Relaxed structures from a DFT study of the W-terminated WC-type WC(0001) / fcc Ir(111) junction

They can include metastable forms and reference structures, such as a clean host or a free molecule. Learned potentials proposed many of the starting structures, and made any amorphous part.

The stack (C36Ir64W48), relaxed in r2SCAN under constraints:
148
Lattice="9.9466 0 0 -4.9733 8.614 0 0 0 33" pbc="T T F"
W 1.658 0 6.5
W 6.631 0 6.5
W -0.829 1.436 6.5
W 4.144 1.436 6.5
W 1.658 2.871 6.5
W 6.631 2.871 6.5
W -0.829 4.307 6.5
W 4.144 4.307 6.5
W -3.316 5.743 6.5
W 1.658 5.743 6.5
W -0.829 7.178 6.5
W 4.144 7.178 6.5
C 0 0 7.925
C 4.973 0 7.925
C 2.487 1.436 7.925
C 7.46 1.436 7.925
C 0 2.871 7.925
C 4.973 2.871 7.925
C -2.487 4.307 7.925
C 2.487 4.307 7.925
C 0 5.743 7.925
C 4.973 5.743 7.925
C -2.487 7.178 7.925
C 2.487 7.178 7.925
W 1.658 0 9.35
W 6.631 0 9.35
W -0.829 1.436 9.35
W 4.144 1.436 9.35
W 1.658 2.871 9.35
W 6.631 2.871 9.35
W -0.829 4.307 9.35
W 4.144 4.307 9.35
W -3.316 5.743 9.35
W 1.658 5.743 9.35
W -0.829 7.178 9.35
W 4.144 7.178 9.35
C 0 0 10.771
C 4.974 0.001 10.771
C 2.487 1.436 10.771
C 7.46 1.437 10.771
C -0.001 2.872 10.771
C 4.975 2.871 10.771
C 2.487 4.307 10.769
C 7.459 4.306 10.771
C 0 5.743 10.769
C 4.974 5.741 10.771
C -2.486 7.178 10.771
C 2.487 7.179 10.769
W 1.658 0 12.208
W 6.634 0.001 12.207
W -0.829 1.435 12.208
W 4.144 1.436 12.208
W 1.654 2.871 12.206
W 6.631 2.871 12.21
W -0.831 4.309 12.207
W 4.144 4.304 12.207
W -3.314 5.743 12.208
W 1.658 5.743 12.203
W -0.827 7.181 12.206
W 4.146 7.175 12.206
C 4.977 0.006 13.624
C 2.48 1.436 13.626
C 7.467 1.437 13.63
C -0.007 2.871 13.624
C 4.971 2.865 13.63
C 2.482 4.301 13.619
C 7.455 4.312 13.631
C -0.002 5.75 13.619
C 4.977 5.736 13.624
C -2.483 7.184 13.627
C 2.494 7.177 13.619
C -4.97 8.608 13.627
W 1.658 0 15.039
W 6.643 0.001 15.035
W -0.821 1.424 15.042
W 4.131 1.435 15.042
W 1.64 2.869 15.039
W 6.631 2.872 15.046
W -0.835 4.318 15.035
W 4.138 4.296 15.035
W 1.658 5.743 15.028
W -3.309 5.755 15.042
W -0.822 7.195 15.038
W 4.155 7.163 15.039
Ir 5.028 0.082 17.147
Ir -0.102 2.878 17.147
Ir 2.484 4.309 17.099
Ir 0.002 5.745 17.1
Ir 5.016 5.652 17.147
Ir 2.484 7.176 17.098
Ir 7.469 1.431 17.162
Ir 2.421 1.46 17.183
Ir 4.961 2.866 17.161
Ir -2.485 4.318 17.163
Ir -2.434 7.222 17.183
Ir 4.985 8.543 17.181
Ir 6.21 1.3 19.545
Ir -1.745 3.278 19.543
Ir 5.493 4.013 19.544
Ir -3.312 8.606 19.485
Ir 8.912 0.671 19.556
Ir 3.598 1.985 19.556
Ir 0.969 2.65 19.559
Ir 2.813 4.654 19.635
Ir 0.15 5.278 19.635
Ir -2.552 5.933 19.556
Ir 4.68 6.675 19.563
Ir 2.023 7.272 19.636
Ir -0.663 7.876 19.561
Ir 3.191 0.427 21.732
Ir 0.52 1.099 21.731
Ir 7.765 1.761 21.747
Ir 5.115 2.437 21.746
Ir 7.025 4.394 21.747
Ir -3.698 7.065 21.732
Ir 2.455 3.083 21.754
Ir -0.251 3.716 21.755
Ir 4.367 5.089 21.754
Ir 1.662 5.734 21.782
Ir -1.031 6.373 21.754
Ir 3.561 7.748 21.754
Ir 0.869 8.399 21.754
Ir 7.4 0.212 23.929
Ir 4.722 0.875 23.929
Ir 2.044 1.537 23.929
Ir -0.634 2.2 23.929
Ir 6.635 2.863 23.929
Ir 3.957 3.525 23.929
Ir 1.279 4.188 23.929
Ir -1.399 4.85 23.929
Ir 5.87 5.513 23.929
Ir 3.192 6.176 23.929
Ir 0.514 6.838 23.929
Ir -2.164 7.501 23.929
Ir 5.104 8.164 23.929
Ir 8.93 0.654 26.132
Ir 6.252 1.317 26.132
Ir 3.574 1.979 26.132
Ir 0.896 2.642 26.132
Ir -1.782 3.304 26.132
Ir 5.487 3.967 26.132
Ir 2.809 4.63 26.132
Ir 0.131 5.292 26.132
Ir -2.547 5.955 26.132
Ir 4.722 6.617 26.132
Ir 2.044 7.28 26.132
Ir -0.634 7.943 26.132
Ir -3.312 8.605 26.132

One of the parted halves (C36W48), relaxed in r2SCAN with the first 36 atoms held:
84
Lattice="9.9466 0 0 -4.9733 8.614 0 0 0 33" pbc="T T F"
W 1.658 0 6.5
W 6.631 0 6.5
W -0.829 1.436 6.5
W 4.144 1.436 6.5
W 1.658 2.871 6.5
W 6.631 2.871 6.5
W -0.829 4.307 6.5
W 4.144 4.307 6.5
W -3.316 5.743 6.5
W 1.658 5.743 6.5
W -0.829 7.178 6.5
W 4.144 7.178 6.5
C 0 0 7.925
C 4.973 0 7.925
C 2.487 1.436 7.925
C 7.46 1.436 7.925
C 0 2.871 7.925
C 4.973 2.871 7.925
C -2.487 4.307 7.925
C 2.487 4.307 7.925
C 0 5.743 7.925
C 4.973 5.743 7.925
C -2.487 7.178 7.925
C 2.487 7.178 7.925
W 1.658 0 9.35
W 6.631 0 9.35
W -0.829 1.436 9.35
W 4.144 1.436 9.35
W 1.658 2.871 9.35
W 6.631 2.871 9.35
W -0.829 4.307 9.35
W 4.144 4.307 9.35
W -3.316 5.743 9.35
W 1.658 5.743 9.35
W -0.829 7.178 9.35
W 4.144 7.178 9.35
C 0 0 10.78
C 4.973 0 10.779
C 2.487 1.436 10.779
C 7.46 1.436 10.779
C 0 2.871 10.779
C 4.973 2.871 10.779
C -2.487 4.307 10.779
C 2.487 4.307 10.779
C 0 5.743 10.779
C 4.973 5.743 10.779
C -2.487 7.178 10.779
C 2.487 7.178 10.779
W 1.658 0 12.205
W 6.631 0 12.205
W -0.829 1.436 12.205
W 4.145 1.436 12.205
W 1.658 2.871 12.205
W 6.631 2.871 12.205
W -0.829 4.307 12.205
W 4.145 4.307 12.205
W -3.315 5.743 12.205
W 1.658 5.743 12.205
W -0.829 7.178 12.205
W 4.145 7.178 12.205
C 0.001 0 13.647
C 4.974 0 13.647
C 2.487 1.436 13.647
C 7.46 1.436 13.647
C 0.001 2.872 13.647
C 4.974 2.871 13.647
C -2.486 4.307 13.647
C 2.488 4.307 13.647
C 0 5.743 13.647
C 4.974 5.743 13.647
C -2.486 7.178 13.647
C 2.488 7.178 13.647
W 1.659 0 15.012
W 6.632 0 15.013
W -0.828 1.436 15.013
W 4.145 1.436 15.012
W 1.659 2.872 15.012
W 6.632 2.871 15.013
W -0.828 4.307 15.012
W 4.145 4.307 15.012
W -3.315 5.743 15.012
W 1.659 5.743 15.012
W -0.828 7.179 15.012
W 4.146 7.179 15.012

One of the parted halves (Ir65), relaxed in r2SCAN with the first 26 atoms held:
65
Lattice="9.9466 0 0 -4.9733 8.614 0 0 0 33" pbc="T T F"
Ir 7.4 0.212 23.929
Ir 4.722 0.875 23.929
Ir 2.044 1.537 23.929
Ir -0.634 2.2 23.929
Ir 6.635 2.863 23.929
Ir 3.957 3.525 23.929
Ir 1.279 4.188 23.929
Ir -1.399 4.85 23.929
Ir 5.87 5.513 23.929
Ir 3.192 6.176 23.929
Ir 0.514 6.838 23.929
Ir -2.164 7.501 23.929
Ir 5.104 8.164 23.929
Ir 8.93 0.654 26.132
Ir 6.252 1.317 26.132
Ir 3.574 1.979 26.132
Ir 0.896 2.642 26.132
Ir -1.782 3.304 26.132
Ir 5.487 3.967 26.132
Ir 2.809 4.63 26.132
Ir 0.131 5.292 26.132
Ir -2.547 5.955 26.132
Ir 4.722 6.617 26.132
Ir 2.044 7.28 26.132
Ir -0.634 7.943 26.132
Ir -3.312 8.605 26.132
Ir 7.4 0.215 17.387
Ir 4.72 0.877 17.387
Ir 2.044 1.541 17.387
Ir -0.635 2.202 17.388
Ir 6.634 2.866 17.387
Ir 3.956 3.527 17.388
Ir 1.278 4.191 17.387
Ir -1.4 4.853 17.387
Ir 5.869 5.515 17.388
Ir 3.191 6.178 17.388
Ir 0.513 6.841 17.387
Ir -2.164 7.504 17.387
Ir 5.103 8.166 17.387
Ir 8.929 0.657 19.537
Ir 6.251 1.32 19.536
Ir 3.573 1.982 19.537
Ir 0.895 2.645 19.536
Ir -1.783 3.307 19.536
Ir 5.485 3.97 19.537
Ir 2.808 4.632 19.536
Ir 0.13 5.295 19.536
Ir -2.548 5.958 19.536
Ir 4.721 6.621 19.537
Ir 2.042 7.283 19.536
Ir -0.635 7.946 19.536
Ir -3.314 8.608 19.536
Ir 3.191 0.435 21.738
Ir 0.513 1.098 21.738
Ir 7.781 1.76 21.738
Ir 5.103 2.423 21.738
Ir 2.426 3.085 21.739
Ir -0.253 3.748 21.738
Ir 7.016 4.41 21.739
Ir 4.338 5.073 21.738
Ir 1.66 5.736 21.738
Ir -1.017 6.398 21.738
Ir -3.695 7.061 21.738
Ir 3.573 7.724 21.738
Ir 0.895 8.386 21.738
